Relaxed crystal structures

In2HfS3 (P21/m), relaxed in r2SCAN+rVV10:
{"group": "P2_1/m", "cell": {"a": 8.917, "b": 3.675, "c": 9.012, "beta": 100.01}, "sites": [["In", "2e", -0.0006, 0.25, 0.1782], ["In", "2e", 0.7543, 0.25, 0.5496], ["Hf", "2e", 0.4096, 0.25, 0.8264], ["S", "2e", 0.153, 0.25, 0.6654], ["S", "2e", 0.4992, 0.25, 0.3276], ["S", "2e", 0.6727, 0.25, 0.0042]]}

Cu2In2TeS3 (C2), relaxed in r2SCAN+rVV10:
{"group": "C2", "cell": {"a": 12.713, "b": 5.693, "c": 5.65, "beta": 116.23}, "sites": [["Cu", "4c", 0.1383, 0, 0.4154], ["In", "4c", 0.1299, 0.4587, 0.8648], ["Te", "2a", 0, 0.7696, 0], ["S", "2b", 0, 0.196, 0.5], ["S", "4c", 0.2497, 0.7277, 0.7244]]}

In2TeS2 (I41md), relaxed in r2SCAN+rVV10:
{"group": "I4_1md", "cell": {"a": 7.53, "c": 10.928}, "sites": [["In", "8b", 0, 0.2287, 0], ["Te", "4a", 0, 0, 0.5838], ["S", "8b", 0, 0.2554, 0.2255]]}

In2TeS2 (R3m), relaxed in r2SCAN+rVV10:
{"group": "R3m", "cell": {"a": 4.047, "c": 28.763}, "sites": [["Te", "3a", 0, 0, 0], ["In", "3a", 0, 0, 0.7181], ["S", "3a", 0, 0, 0.8022], ["In", "3a", 0, 0, 0.5209], ["S", "3a", 0, 0, 0.2285]]}
